Relaxed structures: P21/m Bi2In4S9(001) on Fd-3m Si(100)

1 cell of Bi2In4S9(001) on 3 of Si(100), with [010] along [011]; the film is strained by +3.5% and −2.1% in the plane and +0.2% along its normal. The learned potential PET-MAD placed the film on the substrate, for up to three pairs of terminations. DFT then relaxed up to 6 Å on each side of the interface, with the rest of the substrate held and the rest of the film rigid, and the same atoms of each slab alone.

The interface (8 Bi, 6 H, 16 In, 36 S and 51 Si atoms), relaxed in r2SCAN+rVV10:
117
Lattice="3.8403 0 0 0 11.5209 0 0 0 71.68" pbc="T T F"
H 1.923 1.66 7.569
H 1.923 5.5 7.569
H 1.923 9.34 7.569
H 1.915 3.691 8.719
H 1.915 7.531 8.719
H 1.915 11.371 8.719
Si 1.92 2.223 8.942
Si 1.92 6.063 8.942
Si 1.92 9.904 8.942
Si 3.839 1.896 10.233
Si 3.839 5.736 10.233
Si 3.839 9.576 10.233
Si 0 3.818 11.59
Si 0 7.658 11.59
Si 0 11.498 11.59
Si 1.92 0.002 12.946
Si 1.92 3.842 12.946
Si 1.92 7.683 12.946
Si 1.92 1.92 14.301
Si 1.92 5.76 14.301
Si 1.92 9.601 14.301
Si 0 1.92 15.658
Si 0 5.76 15.658
Si 0 9.601 15.658
Si 0 0 17.016
Si 0 3.84 17.016
Si 0 7.681 17.016
Si 1.92 0 18.374
Si 1.92 3.84 18.374
Si 1.92 7.681 18.374
Si 1.92 1.92 19.732
Si 1.92 5.76 19.732
Si 1.92 9.601 19.732
Si 0 1.92 21.089
Si 0 5.76 21.089
Si 0 9.601 21.089
Si 0 0 22.447
Si 0 3.84 22.447
Si 0 7.681 22.447
Si 1.92 0 23.805
Si 1.92 3.84 23.805
Si 1.92 7.681 23.805
Si 1.92 1.92 25.163
Si 1.92 5.76 25.163
Si 1.92 9.601 25.163
Si 3.84 1.879 26.536
Si 0.002 5.753 26.492
Si 0.001 9.629 26.553
Si 0.035 3.834 27.83
Si 3.828 7.662 27.842
Si 0.001 0.002 28.002
Si 1.963 3.817 29.168
Si 1.904 7.661 29.196
Si 1.923 0.052 29.43
Si 1.916 5.727 30.482
Si 1.763 9.517 30.556
Si 2.021 2.049 30.684
S 3.824 5.654 31.685
Bi 0.145 2.786 32.427
S 1.591 8.842 32.575
S 1.098 0.519 33.681
In 3.184 10.298 33.803
S 2.858 2.796 35.545
In 0.975 4.542 36.249
S 2.903 6.325 36.18
S 2.954 10.325 36.264
Bi 1.051 0.821 36.502
In 2.887 7.423 38.364
S 0.967 3.347 38.462
S 0.968 8.783 39.103
S 2.891 0.684 39.948
In 2.887 3.407 40.095
S 2.889 5.992 40.484
In 0.969 7.53 41.492
Bi 0.971 0.357 41.748
S 0.965 3.005 41.962
S 2.89 9.118 42.293
S 0.967 6.368 43.793
S 2.892 0.96 44.125
Bi 2.887 3.614 44.347
In 2.889 7.958 44.591
S 0.969 9.493 45.605
In 0.972 0.555 45.992
S 0.967 3.277 46.145
S 2.888 6.707 46.981
S 2.892 0.626 47.627
In 0.968 8.06 47.726
Bi 2.888 3.705 49.523
S 0.967 9.302 49.831
S 0.966 5.564 49.852
In 2.889 11.003 49.877
S 0.971 1.534 50.214
S 2.885 3.701 52.102
In 0.964 5.743 52.444
S 2.885 7.446 52.493
S 2.886 11.175 52.467
Bi 0.968 1.516 52.789
In 2.887 8.682 54.603
S 0.967 4.606 54.702
S 0.968 10.042 55.342
S 2.891 1.943 56.187
In 2.887 4.666 56.334
S 2.889 7.251 56.723
In 0.969 8.789 57.731
Bi 0.971 1.616 57.987
S 0.965 4.264 58.202
S 2.89 10.377 58.532
S 1.099 7.692 60.192
S 2.779 2.295 60.362
Bi 2.731 4.872 60.593
In 3.039 9.298 60.865
S 0.995 11.087 61.283
In 0.513 1.937 62.367
S 0.812 4.522 62.42
S 3.403 8.944 63.73
In 1.529 10.501 63.654
S 2.322 1.34 64.063

The strained slab of P21/m Bi2In4S9(001) alone (8 Bi, 16 In and 36 S atoms), relaxed in r2SCAN+rVV10:
60
Lattice="3.8403 0 0 0 11.5209 0 0 0 44.8" pbc="T T F"
S 1.518 8.143 6.819
Bi 2.923 2.403 7.261
S 0.936 4.266 7.499
S 0.855 0.146 7.732
In 3.435 9.285 7.7
S 2.859 2.349 9.782
In 0.993 4.422 10.083
S 2.915 6.115 10.115
S 2.922 9.771 10.16
Bi 0.985 0.127 10.322
In 2.898 7.342 12.233
S 0.979 3.266 12.331
S 0.979 8.702 12.972
S 2.902 0.603 13.817
In 2.898 3.326 13.964
S 2.9 5.911 14.353
In 0.98 7.449 15.361
Bi 0.982 0.276 15.617
S 0.976 2.924 15.831
S 2.901 9.037 16.162
S 0.979 6.287 17.662
S 2.903 0.878 17.994
Bi 2.898 3.533 18.217
In 2.9 7.877 18.46
S 0.98 9.412 19.474
In 0.983 0.474 19.861
S 0.978 3.196 20.014
S 2.899 6.626 20.85
S 2.903 0.545 21.495
In 0.979 7.979 21.595
Bi 2.899 3.624 23.392
S 0.977 5.483 23.721
S 0.978 9.221 23.7
In 2.9 10.922 23.746
S 0.982 1.453 24.083
S 2.896 3.62 25.971
In 0.975 5.662 26.313
S 2.898 11.094 26.336
S 2.896 7.365 26.362
Bi 0.979 1.435 26.658
In 2.898 8.601 28.472
S 0.979 4.524 28.57
S 0.979 9.961 29.211
S 2.902 1.861 30.056
In 2.898 4.585 30.203
S 2.9 7.17 30.592
In 0.98 8.708 31.6
Bi 0.982 1.535 31.857
S 0.976 4.183 32.071
S 2.901 10.296 32.401
S 1.11 7.611 34.061
S 2.79 2.214 34.231
Bi 2.742 4.79 34.462
In 3.05 9.217 34.734
S 1.006 11.006 35.152
In 0.524 1.855 36.235
S 0.823 4.441 36.289
In 1.54 10.42 37.523
S 3.414 8.863 37.599
S 2.333 1.259 37.932

The interface (8 Bi, 6 H, 16 In, 36 S and 51 Si atoms), relaxed in r2SCAN+rVV10:
117
Lattice="3.8403 0 0 0 11.5209 0 0 0 76.8" pbc="T T F"
H 1.923 1.66 7.91
H 1.923 5.5 7.91
H 1.923 9.34 7.91
H 1.915 3.691 9.06
H 1.915 7.531 9.06
H 1.915 11.371 9.06
Si 1.92 2.223 9.284
Si 1.92 6.063 9.284
Si 1.92 9.904 9.284
Si 3.839 1.896 10.575
Si 3.839 5.736 10.575
Si 3.839 9.576 10.575
Si 0 3.818 11.932
Si 0 7.658 11.932
Si 0 11.498 11.932
Si 1.92 0.002 13.288
Si 1.92 3.842 13.288
Si 1.92 7.683 13.288
Si 1.92 1.92 14.642
Si 1.92 5.76 14.642
Si 1.92 9.601 14.642
Si 0 1.92 16
Si 0 5.76 16
Si 0 9.601 16
Si 0 0 17.358
Si 0 3.84 17.358
Si 0 7.681 17.358
Si 1.92 0 18.716
Si 1.92 3.84 18.716
Si 1.92 7.681 18.716
Si 1.92 1.92 20.073
Si 1.92 5.76 20.073
Si 1.92 9.601 20.073
Si 0 1.92 21.431
Si 0 5.76 21.431
Si 0 9.601 21.431
Si 0 0 22.789
Si 0 3.84 22.789
Si 0 7.681 22.789
Si 1.92 0 24.147
Si 1.92 3.84 24.147
Si 1.92 7.681 24.147
Si 1.92 1.92 25.504
Si 1.92 5.76 25.504
Si 1.92 9.601 25.504
Si 0 1.898 26.879
Si 0 5.772 26.866
Si 0 9.606 26.866
Si 0.001 3.841 28.198
Si 3.84 7.701 28.231
Si 3.84 11.499 28.266
Si 1.922 3.797 29.552
Si 1.919 7.802 29.594
Si 1.919 11.385 29.648
Si 1.921 5.786 30.787
Si 1.925 1.868 30.885
Si 1.928 9.576 31.179
S 0.001 5.744 32.04
Bi 0.008 2.454 32.64
S 0.037 0.288 34.142
In 2 1.287 35.702
S 0.118 3.098 35.866
S 2.037 0.011 37.799
In 0.14 4.217 37.999
S 2.059 5.627 38.599
S 0.132 8.996 39.441
In 0.122 0.122 39.503
S 0.132 2.712 40.004
In 2.053 4.34 40.963
Bi 2.055 8.688 41.22
S 2.05 11.336 41.434
S 0.135 5.928 41.764
S 2.052 3.178 43.264
S 0.136 9.291 43.596
Bi 0.132 0.424 43.819
In 0.133 4.769 44.062
S 2.054 6.304 45.076
In 2.057 8.886 45.463
S 2.052 0.087 45.616
S 0.133 3.518 46.452
S 0.137 8.958 47.098
In 2.053 4.87 47.197
Bi 0.132 0.515 48.994
S 2.05 2.375 49.324
S 2.052 6.112 49.302
In 0.134 7.814 49.348
S 2.056 9.865 49.685
S 0.13 0.512 51.573
In 2.049 2.553 51.915
S 0.131 7.986 51.938
S 0.13 4.257 51.964
Bi 2.053 9.847 52.26
In 0.132 5.492 54.074
S 2.052 1.416 54.173
S 2.053 6.853 54.813
S 0.135 10.274 55.658
In 0.132 1.477 55.805
S 0.133 4.062 56.194
In 2.053 5.599 57.202
Bi 2.055 9.947 57.459
S 2.05 1.074 57.673
S 0.135 7.187 58.003
S 2.052 4.437 59.503
S 0.136 10.55 59.835
Bi 0.132 1.683 60.058
In 0.133 6.028 60.301
S 2.054 7.563 61.315
In 2.056 10.188 61.733
S 2.052 1.335 61.832
S 0.135 4.719 62.717
In 2.055 6.109 63.352
S 0.135 10.205 63.394
S 2.046 7.2 65.52
In 0.126 8.931 65.532
S 2.053 10.55 66.502
S 0.131 8.072 68.526
Bi 2.05 9.747 68.87

The strained slab of P21/m Bi2In4S9(001) alone (8 Bi, 16 In and 36 S atoms), relaxed in r2SCAN+rVV10:
60
Lattice="3.8403 0 0 0 11.5209 0 0 0 50.4" pbc="T T F"
Bi 0.135 0.561 6.959
S 2.055 2.248 7.237
S 0.136 11.293 9.323
In 2.059 1.375 10.328
S 0.14 3.104 10.314
S 2.061 0.103 12.44
In 0.143 4.143 12.522
S 2.063 5.562 13.105
S 0.145 8.997 14.009
In 0.141 0.127 14.114
S 0.143 2.723 14.579
In 2.065 4.341 15.533
Bi 2.067 8.689 15.79
S 2.061 11.337 16.004
S 0.146 5.929 16.334
S 2.063 3.179 17.834
S 0.147 9.292 18.166
Bi 0.143 0.425 18.389
In 0.144 4.769 18.632
S 2.065 6.305 19.646
In 2.068 8.887 20.034
S 2.063 0.088 20.186
S 0.144 3.518 21.022
S 0.148 8.959 21.668
In 2.064 4.871 21.767
Bi 0.143 0.516 23.564
S 2.062 2.376 23.894
S 2.063 6.113 23.872
In 0.145 7.814 23.918
S 2.067 9.866 24.255
S 0.141 0.512 26.143
In 2.06 2.554 26.485
S 0.141 4.258 26.534
S 0.142 7.987 26.508
Bi 2.064 9.848 26.831
In 0.143 5.493 28.644
S 2.063 1.417 28.743
S 2.064 6.853 29.383
S 0.146 10.275 30.228
In 0.143 1.478 30.375
S 0.144 4.063 30.764
In 2.065 5.6 31.772
Bi 2.067 9.948 32.029
S 2.061 1.075 32.243
S 0.146 7.188 32.573
S 2.063 4.438 34.073
S 0.147 10.551 34.405
Bi 0.143 1.684 34.628
In 0.144 6.029 34.871
S 2.065 7.564 35.885
In 2.067 10.188 36.303
S 2.063 1.336 36.403
S 0.147 4.72 37.287
In 2.066 6.11 37.922
S 0.146 10.206 37.964
S 2.057 7.2 40.09
In 0.137 8.932 40.102
S 2.064 10.55 41.072
S 0.142 8.073 43.096
Bi 2.061 9.748 43.44

The interface (8 Bi, 6 H, 16 In, 36 S and 51 Si atoms), relaxed in r2SCAN+rVV10:
117
Lattice="3.8403 0 0 0 11.5209 0 0 0 69.12" pbc="T T F"
H 1.923 1.66 6.785
H 1.923 5.5 6.785
H 1.923 9.34 6.785
H 1.915 3.691 7.935
H 1.915 7.531 7.935
H 1.915 11.371 7.935
Si 1.92 2.223 8.158
Si 1.92 6.063 8.158
Si 1.92 9.904 8.158
Si 3.839 1.896 9.45
Si 3.839 5.736 9.45
Si 3.839 9.576 9.45
Si 0 3.818 10.806
Si 0 7.658 10.806
Si 0 11.498 10.806
Si 1.92 0.002 12.162
Si 1.92 3.842 12.162
Si 1.92 7.683 12.162
Si 1.92 1.92 13.517
Si 1.92 5.76 13.517
Si 1.92 9.601 13.517
Si 0 1.92 14.874
Si 0 5.76 14.874
Si 0 9.601 14.874
Si 0 0 16.232
Si 0 3.84 16.232
Si 0 7.681 16.232
Si 1.92 0 17.59
Si 1.92 3.84 17.59
Si 1.92 7.681 17.59
Si 1.92 1.92 18.948
Si 1.92 5.76 18.948
Si 1.92 9.601 18.948
Si 0 1.92 20.305
Si 0 5.76 20.305
Si 0 9.601 20.305
Si 0 0 21.663
Si 0 3.84 21.663
Si 0 7.681 21.663
Si 1.92 0 23.021
Si 1.92 3.84 23.021
Si 1.92 7.681 23.021
Si 1.92 1.92 24.379
Si 1.92 5.76 24.379
Si 1.92 9.601 24.379
Si 0.004 1.883 25.73
Si 0.002 5.787 25.732
Si 3.837 9.598 25.764
Si 0 3.828 27.02
Si 3.819 7.678 27.14
Si 3.789 -0.001 27.155
Si 1.928 3.895 28.357
Si 1.898 7.698 28.54
Si 1.859 11.463 28.556
Si 1.854 2.005 29.706
Si 2.43 5.72 29.715
Si 2.552 9.574 29.81
S 3.776 2.275 30.897
S 1.674 9.396 31.889
In 1.511 5.005 32.057
Bi 1.707 0.566 32.704
S 3.497 6.106 33.41
In 3.55 8.693 33.639
S 1.631 3.206 34.232
S 3.628 11.422 34.351
S 1.639 8.66 35.259
In 3.55 4.351 35.373
Bi 1.657 0.155 37.113
S 3.575 2.014 37.442
S 3.577 5.752 37.421
In 1.658 7.453 37.467
S 3.58 9.505 37.804
S 1.654 0.151 39.692
In 3.573 2.193 40.034
S 1.654 3.896 40.083
S 1.656 7.625 40.057
Bi 3.578 9.487 40.379
In 1.657 5.132 42.193
S 3.577 1.055 42.291
S 3.577 6.492 42.932
S 1.66 9.913 43.777
In 1.657 1.116 43.924
S 1.658 3.701 44.312
In 3.578 5.239 45.321
Bi 3.58 9.586 45.577
S 3.575 0.714 45.791
S 1.659 6.827 46.122
S 3.577 4.077 47.622
S 1.661 10.189 47.954
Bi 1.657 1.323 48.176
In 1.658 5.667 48.42
S 3.579 7.202 49.434
In 3.582 9.784 49.821
S 3.577 0.986 49.974
S 1.657 4.416 50.81
S 1.661 9.856 51.455
In 3.578 5.769 51.555
Bi 1.657 1.414 53.352
S 3.575 3.273 53.681
S 3.577 7.01 53.66
In 1.658 8.712 53.706
S 3.58 10.763 54.043
S 1.654 1.41 55.931
In 3.573 3.452 56.273
S 1.654 5.155 56.322
S 1.656 8.884 56.296
Bi 3.578 10.746 56.618
In 1.655 5.857 58.683
S 3.575 3.099 58.784
S 3.576 7.445 59.015
S 1.655 11.286 59.385
In 1.654 2.384 60.358
S 1.652 5.021 61.119
Bi 3.572 10.598 61.063
In 3.577 6.88 61.501
S 3.573 1.546 61.949
S 1.661 8.303 62.386

The strained slab of P21/m Bi2In4S9(001) alone (8 Bi, 16 In and 36 S atoms), relaxed in r2SCAN+rVV10:
60
Lattice="3.8403 0 0 0 11.5209 0 0 0 44.8" pbc="T T F"
S 3.55 2.626 6.885
S 1.65 9.372 7.325
In 1.632 4.046 7.773
Bi 1.648 0.322 8.196
S 3.556 5.904 8.16
In 3.569 8.543 8.92
S 3.563 11.162 9.876
S 1.639 3.473 10.259
S 1.647 7.831 10.494
In 3.557 5.062 10.589
Bi 1.641 0.169 12.641
S 3.561 5.766 12.949
S 3.559 2.028 12.971
In 1.642 7.467 12.995
S 3.564 9.519 13.333
S 1.638 0.165 15.22
In 3.557 2.207 15.562
S 1.638 3.91 15.612
S 1.639 7.639 15.586
Bi 3.561 9.501 15.908
In 1.64 5.146 17.721
S 3.561 1.07 17.82
S 3.561 6.506 18.46
S 1.644 9.927 19.305
In 1.64 1.13 19.453
S 1.642 3.715 19.841
In 3.562 5.253 20.849
Bi 3.564 9.601 21.106
S 3.558 0.728 21.32
S 1.643 6.841 21.65
S 3.561 4.091 23.15
S 1.645 10.203 23.482
Bi 1.64 1.337 23.705
In 1.641 5.681 23.948
S 3.563 7.216 24.962
In 3.565 9.798 25.35
S 3.561 1 25.502
S 1.641 4.43 26.338
S 1.645 9.87 26.984
In 3.561 5.783 27.084
Bi 1.641 1.428 28.88
S 3.559 3.287 29.21
S 3.561 7.025 29.188
In 1.642 8.726 29.234
S 3.564 10.777 29.572
S 1.638 1.424 31.46
In 3.557 3.466 31.802
S 1.639 8.898 31.825
S 1.638 5.169 31.851
Bi 3.561 10.76 32.147
In 1.639 5.871 34.212
S 3.558 3.113 34.312
S 3.56 7.46 34.544
S 1.639 11.3 34.913
In 1.638 2.398 35.887
S 1.636 5.035 36.648
Bi 3.556 10.613 36.592
In 3.561 6.894 37.03
S 3.556 1.56 37.478
S 1.645 8.318 37.915
